Relaxed structures: P63/mmc Ru(10-11) on Fd-3m C(100)

4 cells of Ru(10-11) on 8 of C(100), with [11-2-3] along [011]; the film is strained by +0.5% and −4.0% in the plane and +1.4% along its normal. The learned potential PET-MAD placed the film on the substrate, for up to three pairs of terminations. DFT then relaxed up to 6 Å on each side of the interface, with the rest of the substrate held and the rest of the film rigid, and the same atoms of each slab alone.

The strained slab of P63/mmc Ru(10-11) alone (Ru48), relaxed in r2SCAN+rVV10:
48
Lattice="-5.0329 0 0 -2.5165 -10.0658 0 0 0 24" pbc="T T F"
Ru -5.88 -9.264 6.759
Ru -6.509 -6.748 6.759
Ru -2.105 -4.231 6.759
Ru -2.735 -1.715 6.759
Ru -3.334 -8.566 7.029
Ru -3.963 -6.049 7.029
Ru -4.592 -3.533 7.029
Ru -5.221 -1.016 7.029
Ru -5.101 -7.713 8.73
Ru -5.73 -5.196 8.73
Ru -1.326 -2.68 8.73
Ru -1.956 -0.163 8.73
Ru -6.967 -9.547 9.023
Ru -2.563 -7.031 9.023
Ru -3.192 -4.514 9.023
Ru -3.821 -1.998 9.023
Ru -3.672 -8.671 10.815
Ru -4.301 -6.154 10.815
Ru -4.931 -3.638 10.815
Ru -0.527 -1.121 10.815
Ru -6.181 -7.997 11.135
Ru -1.777 -5.48 11.135
Ru -2.406 -2.964 11.135
Ru -3.035 -0.447 11.135
Ru -7.297 -9.646 12.868
Ru -2.893 -7.13 12.868
Ru -3.522 -4.613 12.868
Ru -4.151 -2.097 12.868
Ru -4.769 -8.967 13.189
Ru -5.398 -6.451 13.189
Ru -0.994 -3.935 13.189
Ru -1.623 -1.418 13.189
Ru -6.519 -8.101 14.967
Ru -2.116 -5.584 14.967
Ru -2.745 -3.068 14.967
Ru -3.374 -0.551 14.967
Ru -3.357 -9.934 15.26
Ru -3.986 -7.418 15.26
Ru -4.615 -4.901 15.26
Ru -5.244 -2.385 15.26
Ru -5.139 -9.08 16.982
Ru -5.768 -6.564 16.982
Ru -1.364 -4.047 16.982
Ru -1.994 -1.531 16.982
Ru -2.603 -8.389 17.24
Ru -3.232 -5.873 17.24
Ru -3.861 -3.357 17.24
Ru -4.49 -0.84 17.24
